Relaxed structures: C2/m TaSb2(20-1) on Fm-3m Ag(100)

5 cells of TaSb2(20-1) on 16 of Ag(100), with [1-32] along [01-2]; the film is strained by +1.0% and −0.5% in the plane and +0.1% along its normal. The learned potential PET-MAD placed the film on the substrate, for up to three pairs of terminations. DFT then relaxed up to 6 Å on each side of the interface, with the rest of the substrate held and the rest of the film rigid, and the same atoms of each slab alone.

The interface (96 Ag, 60 Sb and 30 Ta atoms), relaxed in r2SCAN+rVV10:
186
Lattice="2.8869 8.6606 0 -14.4344 2.8869 0 0 0 40.32" pbc="T T F"
Ag -7.22 1.445 7.362
Ag -4.333 1.445 7.362
Ag -1.446 1.445 7.362
Ag -12.994 4.332 7.362
Ag -10.107 4.332 7.362
Ag -7.22 4.332 7.362
Ag -4.333 4.332 7.362
Ag -1.446 4.332 7.362
Ag 1.441 4.332 7.362
Ag -10.107 7.219 7.362
Ag -7.22 7.219 7.362
Ag -4.333 7.219 7.362
Ag -1.446 7.219 7.362
Ag 1.441 7.219 7.362
Ag -10.107 10.106 7.362
Ag -7.22 10.106 7.362
Ag -0.002 0 9.369
Ag -11.549 2.887 9.369
Ag -8.662 2.887 9.369
Ag -5.776 2.887 9.369
Ag -2.889 2.887 9.369
Ag -0.002 2.887 9.369
Ag -11.549 5.774 9.369
Ag -8.662 5.774 9.369
Ag -5.776 5.774 9.369
Ag -2.889 5.774 9.369
Ag -0.002 5.774 9.369
Ag -11.549 8.661 9.369
Ag -8.662 8.661 9.369
Ag -5.776 8.661 9.369
Ag -2.889 8.661 9.369
Ag -0.002 8.66 9.369
Ag -7.216 1.445 11.415
Ag -4.33 1.445 11.415
Ag -1.443 1.445 11.415
Ag -12.99 4.332 11.415
Ag -10.103 4.332 11.415
Ag -7.216 4.332 11.415
Ag -4.33 4.332 11.415
Ag -1.443 4.332 11.415
Ag 1.444 4.332 11.415
Ag -10.103 7.219 11.415
Ag -7.216 7.219 11.415
Ag -4.33 7.219 11.415
Ag -1.443 7.219 11.415
Ag 1.444 7.219 11.415
Ag -10.103 10.106 11.415
Ag -7.217 10.106 11.415
Ag -2.876 8.653 13.445
Ag -11.553 2.889 13.491
Ag -8.674 2.908 13.49
Ag -5.775 2.895 13.45
Ag -2.876 2.871 13.474
Ag 0.009 2.87 13.479
Ag -11.554 5.796 13.479
Ag -8.683 5.799 13.48
Ag -5.79 5.788 13.453
Ag -2.877 5.772 13.464
Ag 0.023 5.766 13.479
Ag 0.029 8.646 13.46
Ag -11.545 8.655 13.516
Ag -8.682 8.659 13.492
Ag -5.787 8.668 13.46
Ag -11.531 11.522 13.489
Ag -4.307 1.418 15.5
Ag -1.435 1.364 15.546
Ag -7.163 1.452 15.464
Ag -12.996 4.332 15.55
Ag -4.371 4.322 15.474
Ag -1.437 4.324 15.479
Ag -10.13 4.414 15.539
Ag -7.223 4.382 15.513
Ag -4.349 7.225 15.47
Ag -1.392 7.24 15.508
Ag -7.222 10.068 15.499
Ag -12.984 7.197 15.577
Ag -10.109 7.222 15.644
Ag -7.261 7.218 15.568
Ag 1.46 7.203 15.606
Ag -10.11 10.085 15.595
Ag -8.619 2.846 17.368
Ag -2.917 2.908 17.445
Ag -2.959 5.793 17.421
Ag -0.084 2.847 17.517
Ag -11.475 2.927 17.475
Ag -2.847 8.637 17.51
Ag -5.668 8.676 17.528
Ag -5.756 2.875 17.597
Ag -0.069 5.726 17.6
Ag -5.802 5.842 17.559
Ag -11.561 8.624 17.646
Ag -14.416 2.926 17.749
Ag -8.596 8.687 17.711
Ag -11.592 5.736 17.809
Ag -8.637 5.752 17.763
Ag -0.03 8.651 17.76
Sb 1.481 6.949 19.847
Sb -8.896 3.466 19.94
Sb -5.419 4.555 19.933
Sb -1.957 5.767 19.934
Sb -10.148 7.272 19.938
Sb -9.471 10.936 19.936
Sb -2.647 2.084 20.038
Sb -3.247 9.63 20.043
Sb 0.814 3.227 20.053
Sb -6.729 8.476 20.059
Ta -0.275 0.711 20.895
Ta -11.258 4.751 20.902
Ta -7.794 5.925 20.889
Ta -4.334 7.073 20.867
Ta -0.878 8.245 20.89
Ta 0.073 5.487 21.946
Ta -6.883 3.178 21.975
Ta -3.397 4.325 21.971
Ta -10.925 9.518 21.957
Ta -7.444 10.688 21.988
Sb -11.98 6.955 22.544
Sb -4.493 1.762 22.557
Sb -1.015 2.918 22.554
Sb -8.547 8.111 22.554
Sb -5.069 9.252 22.551
Sb 1.131 8.023 22.95
Sb -12.725 3.399 22.968
Sb -9.257 4.573 22.967
Sb -5.786 5.716 22.952
Sb -2.33 6.868 22.953
Sb -10.392 2.203 24.931
Sb -6.928 3.357 24.931
Sb -3.464 4.512 24.931
Sb 0 5.667 24.931
Sb -10.97 9.709 24.931
Sb -4.207 0.954 25.254
Sb -0.743 2.109 25.254
Sb -11.713 6.151 25.254
Sb -8.249 7.306 25.254
Sb -4.784 8.46 25.254
Ta -12.782 3.587 25.892
Ta -9.318 4.742 25.892
Ta -5.853 5.896 25.892
Ta -2.389 7.051 25.892
Ta 1.075 8.206 25.892
Ta -8.392 1.98 27.037
Ta -4.928 3.135 27.037
Ta -1.464 4.29 27.037
Ta -12.434 8.332 27.037
Ta -8.969 9.486 27.037
Sb -2.535 1.724 27.675
Sb 0.929 2.879 27.675
Sb -10.041 6.921 27.675
Sb -6.577 8.076 27.675
Sb -3.112 9.23 27.675
Sb -10.783 3.363 27.999
Sb -7.319 4.518 27.999
Sb -3.855 5.672 27.999
Sb -0.391 6.827 27.999
Sb -11.361 10.869 27.999
Sb -8.462 2.164 29.936
Sb -4.998 3.319 29.936
Sb -1.533 4.474 29.936
Sb -12.503 8.515 29.936
Sb -9.039 9.67 29.936
Sb -2.268 0.906 30.364
Sb -13.238 4.947 30.364
Sb -9.774 6.102 30.364
Sb -6.31 7.257 30.364
Sb -2.846 8.412 30.364
Ta -10.843 3.538 30.914
Ta -7.379 4.693 30.914
Ta -3.915 5.848 30.914
Ta -0.45 7.002 30.914
Ta -11.42 11.044 30.914
Ta -6.474 1.968 31.963
Ta -3.01 3.123 31.963
Ta 0.454 4.277 31.963
Ta -10.516 8.319 31.963
Ta -7.052 9.474 31.963
Sb -0.613 1.695 32.835
Sb -11.583 5.737 32.835
Sb -8.119 6.892 32.835
Sb -4.655 8.046 32.835
Sb -1.19 9.201 32.835
Sb -8.825 3.245 33.084
Sb -5.361 4.4 33.084
Sb -1.897 5.555 33.084
Sb 1.568 6.709 33.084
Sb -9.403 10.751 33.084

The strained slab of C2/m TaSb2(20-1) alone (60 Sb and 30 Ta atoms), relaxed in r2SCAN+rVV10:
90
Lattice="2.8869 8.6606 0 -14.4344 2.8869 0 0 0 26.88" pbc="T T F"
Sb -8.883 3.421 6.845
Sb -5.418 4.576 6.845
Sb -1.954 5.731 6.845
Sb 1.51 6.885 6.845
Sb -9.46 10.927 6.845
Sb -2.664 2.075 6.981
Sb 0.8 3.23 6.982
Sb -10.17 7.271 6.982
Sb -6.705 8.426 6.982
Sb -3.241 9.581 6.981
Ta -0.272 0.667 7.89
Ta -11.242 4.709 7.89
Ta -7.778 5.863 7.89
Ta -4.314 7.018 7.89
Ta -0.849 8.173 7.89
Ta -6.88 3.189 8.961
Ta -3.415 4.344 8.961
Ta 0.049 5.499 8.961
Ta -10.921 9.54 8.961
Ta -7.457 10.695 8.961
Sb -4.488 1.754 9.457
Sb -1.024 2.908 9.456
Sb -11.994 6.95 9.456
Sb -8.53 8.105 9.456
Sb -5.066 9.259 9.456
Sb -12.721 3.386 9.95
Sb -9.257 4.541 9.95
Sb -5.793 5.696 9.95
Sb -2.328 6.851 9.95
Sb 1.136 8.005 9.95
Sb -10.396 2.192 11.907
Sb -6.932 3.346 11.907
Sb -3.467 4.501 11.907
Sb -0.003 5.656 11.907
Sb -10.973 9.697 11.907
Sb -4.211 0.943 12.23
Sb -0.746 2.098 12.23
Sb -11.716 6.14 12.23
Sb -8.252 7.295 12.23
Sb -4.788 8.449 12.23
Ta -12.785 3.576 12.868
Ta -9.321 4.731 12.868
Ta -5.857 5.885 12.868
Ta -2.393 7.04 12.868
Ta 1.072 8.195 12.868
Ta -8.396 1.969 14.013
Ta -4.931 3.124 14.013
Ta -1.467 4.279 14.013
Ta -12.437 8.32 14.013
Ta -8.973 9.475 14.013
Sb -2.538 1.714 14.651
Sb 0.926 2.868 14.651
Sb -10.044 6.91 14.651
Sb -6.58 8.065 14.651
Sb -3.116 9.219 14.651
Sb -10.787 3.352 14.975
Sb -7.323 4.507 14.975
Sb -3.859 5.661 14.975
Sb -0.394 6.816 14.975
Sb -11.364 10.858 14.975
Sb -8.465 2.153 16.912
Sb -5.001 3.308 16.912
Sb -1.537 4.463 16.912
Sb -12.507 8.504 16.912
Sb -9.043 9.659 16.912
Sb -2.272 0.895 17.34
Sb -13.242 4.936 17.34
Sb -9.778 6.091 17.34
Sb -6.313 7.246 17.34
Sb -2.849 8.401 17.34
Ta -10.847 3.527 17.89
Ta -7.382 4.682 17.89
Ta -3.918 5.837 17.89
Ta -0.454 6.991 17.89
Ta -11.424 11.033 17.89
Ta -6.478 1.957 18.939
Ta -3.014 3.112 18.939
Ta 0.45 4.266 18.939
Ta -10.52 8.308 18.939
Ta -7.055 9.463 18.939
Sb -0.617 1.684 19.811
Sb -11.587 5.726 19.811
Sb -8.123 6.881 19.811
Sb -4.658 8.035 19.811
Sb -1.194 9.19 19.811
Sb -8.829 3.234 20.06
Sb -5.364 4.389 20.06
Sb -1.9 5.544 20.06
Sb 1.564 6.698 20.06
Sb -9.406 10.74 20.06
